Relaxed surfaces of Hf6ReZn5 (Cmmm)

Miller indices refer to the conventional cell with roughly a = 4.7 Å, b = 13.9 Å, c = 6.6 Å. A slab's termination, or an adsorbate's site, needn't be the most stable one. Unless it was free, the lattice is the bulk crystal's, which may come from another functional.

A (010) slab (12 Hf, 2 Re and 10 Zn atoms), relaxed in PBEsol:
24
Lattice="4.6147 0 0 0 6.5161 0 0 0 26.5884" pbc="T T F"
Zn 0 0 7.347
Zn 0 3.258 7.532
Hf 2.307 1.551 7.632
Hf 2.307 4.965 7.632
Re 2.307 0 9.845
Hf 0 1.596 9.819
Hf 0 4.92 9.819
Zn 2.307 3.258 9.872
Zn 0 0 12.118
Hf 2.307 1.62 12.137
Zn 0 3.258 12.141
Hf 2.307 4.896 12.137
Zn 2.307 3.258 14.448
Zn 2.307 0 14.47
Hf 0 1.62 14.452
Hf 0 4.896 14.452
Re 0 0 16.743
Zn 0 3.258 16.716
Hf 2.307 1.596 16.77
Hf 2.307 4.92 16.77
Hf 0 1.551 18.956
Hf 0 4.965 18.956
Zn 2.307 3.258 19.056
Zn 2.307 0 19.242

A (001) slab (12 Hf, 2 Re and 10 Zn atoms), relaxed in PBEsol with the first 12 atoms held:
24
Lattice="4.6147 0 0 -2.3074 6.9063 0 0 0 26.3923" pbc="T T F"
Re 2.307 0 10.758
Zn 0 2.285 10.758
Zn 2.307 4.621 10.758
Hf 0 0 12.376
Hf 2.307 2.276 12.37
Hf 0 4.631 12.37
Zn 2.307 0 14.016
Zn 0 2.341 14.016
Zn 2.307 4.565 14.016
Hf 0 0 15.656
Hf 2.307 2.276 15.662
Hf 0 4.631 15.662
Zn 2.307 0 7.429
Zn 0 2.306 7.471
Zn 2.307 4.6 7.471
Hf 0 0 9.072
Hf 2.307 2.262 9.087
Hf 0 4.644 9.087
Re 2.307 0 17.334
Zn 0 2.307 17.313
Zn 2.307 4.599 17.313
Hf 0 0 18.83
Hf 2.307 2.256 18.826
Hf 0 4.651 18.826

A (021) slab (18 Hf, 3 Re and 15 Zn atoms), relaxed in PBEsol with the first 14 atoms held:
36
Lattice="4.6147 0 0 -2.3074 9.4951 0 0 0 28.8274" pbc="T T F"
Zn 0 6.134 11.848
Hf 0 3.361 12.24
Zn 0 0.533 12.653
Hf 2.307 7.233 13.027
Re 2.307 4.472 13.417
Hf 2.307 1.71 13.806
Zn 0 8.41 14.18
Hf 0 5.582 14.593
Zn 0 2.81 14.985
Hf 2.307 9.493 15.422
Zn 2.307 6.708 15.786
Hf 2.307 3.923 16.151
Zn 2.307 1.11 16.588
Hf 0 7.833 16.979
Hf 2.307 8.726 7.624
Zn 2.307 5.691 7.979
Hf 2.307 2.718 8.367
Re 2.307 0.04 8.873
Hf 0 6.875 8.99
Zn 0 4.078 9.145
Hf 0 1.24 9.849
Zn 2.307 7.884 10.263
Hf 2.307 4.981 10.645
Zn 2.307 2.228 11.078
Hf 0 8.942 11.483
Zn 0 5.049 17.311
Hf 0 2.274 17.764
Re 2.307 8.97 18.127
Hf 2.307 6.188 18.528
Zn 2.308 3.343 19.111
Hf 2.307 0.576 19.335
Zn 0 7.278 19.903
Hf 0 4.524 19.98
Zn 0 1.778 20.48
Hf 2.307 8.481 20.683
Zn 2.308 5.666 21.148

A (100) slab (30 Hf, 5 Re and 25 Zn atoms), relaxed in PBEsol:
60
Lattice="6.5161 0 0 0 13.8127 0 0 0 24.2294" pbc="T T F"
Zn 0 2.345 7.315
Zn 0 11.467 7.315
Zn 3.258 2.346 7.513
Hf 1.545 4.706 7.456
Hf 4.971 4.706 7.456
Zn 3.258 6.906 7.491
Hf 1.545 9.107 7.456
Hf 4.971 9.107 7.456
Zn 3.258 11.467 7.513
Hf 1.545 0 7.61
Hf 4.971 0 7.61
Re 0 6.906 7.728
Re 0 0 9.82
Hf 1.598 2.303 9.774
Hf 4.918 2.303 9.774
Zn 0 4.637 9.802
Zn 3.258 4.579 9.759
Hf 1.627 6.906 9.839
Hf 4.889 6.906 9.839
Zn 0 9.176 9.802
Zn 3.258 9.234 9.759
Hf 1.598 11.51 9.774
Hf 4.918 11.51 9.774
Zn 3.258 0 9.855
Hf 1.618 0 12.115
Hf 4.899 0 12.115
Zn 0 2.298 12.115
Zn 3.258 2.32 12.115
Hf 1.627 4.616 12.115
Hf 4.889 4.616 12.115
Re 0 6.906 12.115
Zn 3.258 6.906 12.115
Hf 1.627 9.197 12.115
Hf 4.889 9.197 12.115
Zn 0 11.515 12.115
Zn 3.258 11.492 12.115
Re 0 0 14.409
Zn 3.258 0 14.375
Zn 0 4.637 14.427
Hf 1.627 6.906 14.39
Hf 4.889 6.906 14.39
Zn 0 9.176 14.427
Hf 1.598 2.303 14.455
Hf 4.918 2.303 14.455
Zn 3.258 4.579 14.47
Zn 3.258 9.234 14.47
Hf 1.598 11.51 14.455
Hf 4.918 11.51 14.455
Re 0 6.906 16.501
Hf 1.545 0 16.619
Hf 4.971 0 16.619
Zn 3.258 2.346 16.717
Zn 3.258 6.906 16.738
Zn 3.258 11.467 16.717
Hf 1.545 4.706 16.774
Hf 4.971 4.706 16.774
Hf 1.545 9.107 16.774
Hf 4.971 9.107 16.774
Zn 0 2.345 16.914
Zn 0 11.467 16.914

A (132) slab (30 Hf, 5 Re and 25 Zn atoms), relaxed in PBEsol:
60
Lattice="9.7782 0 0 3.2446 9.217 0 0 0 24.2679" pbc="T T F"
Zn 8.116 3.41 7.409
Zn 8.148 8.082 7.421
Hf 3.218 1.222 7.525
Hf 9.869 1.232 7.518
Zn 4.923 3.453 7.471
Hf 9.785 5.677 7.543
Zn 4.867 8.057 7.465
Zn 11.435 8.075 7.486
Hf 6.516 1.138 7.562
Hf 3.192 5.669 7.556
Hf 6.599 5.76 7.58
Re 1.655 3.46 7.76
Zn 8.156 1.116 9.801
Hf 9.736 3.448 9.83
Hf 3.289 3.451 9.845
Hf 6.551 3.483 9.827
Zn 4.911 5.773 9.829
Re 8.134 5.768 9.808
Hf 9.751 8.03 9.798
Hf 3.281 8.055 9.824
Hf 6.519 8.073 9.806
Zn 1.632 1.163 9.851
Zn 4.908 1.164 9.851
Zn 11.363 5.722 9.859
Hf 3.234 1.131 12.149
Hf 6.557 1.141 12.13
Hf 9.777 1.13 12.146
Zn 1.612 3.483 12.115
Zn 8.145 3.456 12.134
Hf 3.277 5.781 12.119
Hf 6.513 5.782 12.122
Hf 9.733 5.771 12.138
Zn 11.406 8.048 12.134
Re 4.878 8.064 12.134
Zn 8.128 8.081 12.134
Zn 4.9 3.429 12.153
Zn 1.601 1.139 14.439
Zn 4.926 1.189 14.409
Hf 9.739 3.428 14.441
Hf 3.222 3.46 14.422
Hf 6.553 3.464 14.438
Zn 4.879 5.749 14.417
Zn 11.381 5.748 14.417
Hf 6.475 8.074 14.444
Re 8.155 1.144 14.46
Zn 8.133 5.796 14.467
Hf 3.237 8.055 14.462
Hf 9.783 8.098 14.47
Re 4.856 3.452 16.508
Hf 3.319 1.243 16.712
Hf 6.504 1.235 16.725
Hf 9.691 1.152 16.688
Hf 3.293 5.69 16.743
Hf 6.42 5.68 16.75
Hf 9.774 5.774 16.706
Zn 1.588 3.459 16.797
Zn 11.386 8.046 16.847
Zn 4.889 8.072 16.803
Zn 8.099 8.054 16.782
Zn 8.173 3.502 16.859
